Relaxed structures from a DFT study of Ru at the Σ5 (001) twist grain boundary in fcc Rh

They can include metastable forms and reference structures, such as a clean host or a free molecule. Learned potentials proposed many of the starting structures, and made any amorphous part.

A slab (Rh149Ru), relaxed in r2SCAN with the first 20 atoms held:
150
Lattice="6.0093 6.0093 0 -6.0093 6.0093 0 0 0 39.71" pbc="T T F"
Rh 0.605 3.029 19.661
Rh -1.831 4.188 19.656
Rh 4.178 4.187 19.656
Rh -4.195 5.39 19.652
Rh 1.814 5.39 19.652
Rh -3.036 7.826 19.664
Rh 2.973 7.825 19.664
Rh 0.605 9.038 19.661
Rh -0.605 6.606 19.913
Rh 5.404 6.606 19.913
Rh -3.582 3.59 21.702
Rh 2.427 3.589 21.702
Rh -1.147 4.804 21.945
Rh -2.357 7.175 21.948
Rh 3.652 7.175 21.948
Rh -1.147 10.813 21.945
Rh 0.012 2.368 21.956
Rh -4.791 6.016 21.954
Rh 1.218 6.016 21.954
Rh 0.012 8.377 21.956
Rh 1.192 1.201 6.49
Rh -1.211 2.403 6.49
Rh 2.394 3.605 6.491
Rh -0.01 4.807 6.49
Rh -2.413 6.009 6.49
Rh 3.597 6.009 6.49
Rh 1.192 7.211 6.49
Rh -1.211 8.413 6.49
Rh 2.394 9.615 6.49
Rh -0.01 10.817 6.49
Rh 0.592 3.004 8.311
Rh -1.813 4.207 8.311
Rh 4.197 4.207 8.311
Rh -4.216 5.408 8.311
Rh 1.793 5.408 8.311
Rh -0.611 6.61 8.312
Rh 5.399 6.61 8.312
Rh -3.014 7.812 8.311
Rh 2.995 7.812 8.312
Rh 0.592 9.014 8.311
Rh 1.192 1.2 10.218
Rh -1.211 2.404 10.218
Rh 2.394 3.605 10.216
Rh -0.011 4.807 10.218
Rh -2.413 6.01 10.218
Rh 3.596 6.01 10.218
Rh 1.192 7.21 10.218
Rh -1.211 8.413 10.218
Rh 2.394 9.615 10.216
Rh -0.011 10.816 10.218
Rh 0.59 3.004 12.126
Rh -1.812 4.206 12.126
Rh 4.197 4.206 12.126
Rh -4.216 5.409 12.126
Rh 1.793 5.409 12.126
Rh -0.611 6.61 12.131
Rh 5.399 6.61 12.131
Rh -3.014 7.811 12.126
Rh 2.995 7.811 12.126
Rh 0.59 9.014 12.126
Rh 1.192 1.208 14.025
Rh -1.217 2.403 14.025
Rh 2.394 3.605 14.022
Rh -0.004 4.808 14.025
Rh -2.414 6.002 14.025
Rh 3.596 6.002 14.025
Rh 1.192 7.217 14.025
Rh -1.217 8.412 14.025
Rh 2.394 9.615 14.022
Rh -0.004 10.817 14.025
Rh 0.583 3.001 15.923
Rh -1.805 4.207 15.922
Rh 4.204 4.207 15.922
Rh -4.218 5.416 15.924
Rh 1.791 5.416 15.924
Rh -0.611 6.61 15.922
Rh 5.398 6.61 15.922
Rh -3.013 7.804 15.924
Rh 2.997 7.804 15.924
Rh 0.583 9.011 15.923
Rh 1.179 1.198 17.842
Rh -1.208 2.391 17.84
Rh 2.393 3.603 17.8
Rh -0.014 4.819 17.837
Rh -2.4 6.013 17.839
Rh 3.61 6.013 17.839
Rh 1.179 7.207 17.841
Rh -1.208 8.4 17.84
Rh 2.393 9.613 17.8
Rh -0.014 10.829 17.837
Rh -0.571 0.582 23.809
Rh -1.785 2.992 23.772
Rh 0.644 4.186 23.771
Rh -2.976 5.379 23.77
Rh 3.033 5.38 23.77
Rh -0.57 6.592 23.81
Rh -4.171 7.809 23.773
Rh 1.838 7.809 23.774
Rh -1.785 9.001 23.772
Rh 0.644 10.195 23.771
Rh 0.032 2.395 25.685
Rh -3.574 3.589 25.686
Rh 2.435 3.59 25.685
Rh -1.173 4.783 25.684
Rh -4.769 5.99 25.682
Rh 1.24 5.99 25.685
Rh -2.379 7.195 25.686
Rh 3.629 7.196 25.685
Rh 0.032 8.404 25.684
Rh -1.174 10.793 25.685
Rh -0.571 0.58 27.581
Rh -1.772 2.982 27.581
Rh 0.631 4.195 27.583
Rh -2.968 5.396 27.578
Rh 3.041 5.391 27.583
Rh -0.571 6.594 27.586
Rh -4.186 7.796 27.578
Rh 1.828 7.796 27.583
Rh -1.772 8.991 27.581
Rh 0.636 10.205 27.578
Rh 0.027 2.382 29.489
Rh -3.572 3.595 29.485
Rh 2.434 3.586 29.488
Rh -1.175 4.791 29.492
Rh -4.776 5.993 29.493
Rh 1.233 5.993 29.484
Rh -2.38 7.198 29.489
Rh 3.638 7.194 29.493
Rh 0.031 8.4 29.492
Rh -1.166 10.797 29.489
Rh -0.572 0.585 31.403
Rh -1.773 2.989 31.397
Rh 0.633 4.195 31.399
Rh -2.975 5.391 31.401
Rh 3.028 5.394 31.399
Rh -0.565 6.592 31.401
Rh -4.174 7.797 31.401
Rh 1.832 7.789 31.4
Rh -1.772 8.999 31.397
Rh 0.63 10.197 31.401
Rh 0.027 2.386 33.224
Rh -3.572 3.591 33.225
Rh 2.422 3.62 33.225
Rh -1.141 4.803 33.224
Rh -4.778 5.992 33.215
Ru 1.231 5.992 33.163
Rh -2.375 7.198 33.225
Rh 3.606 7.183 33.224
Rh 0.042 8.366 33.224
Rh -1.17 10.797 33.225
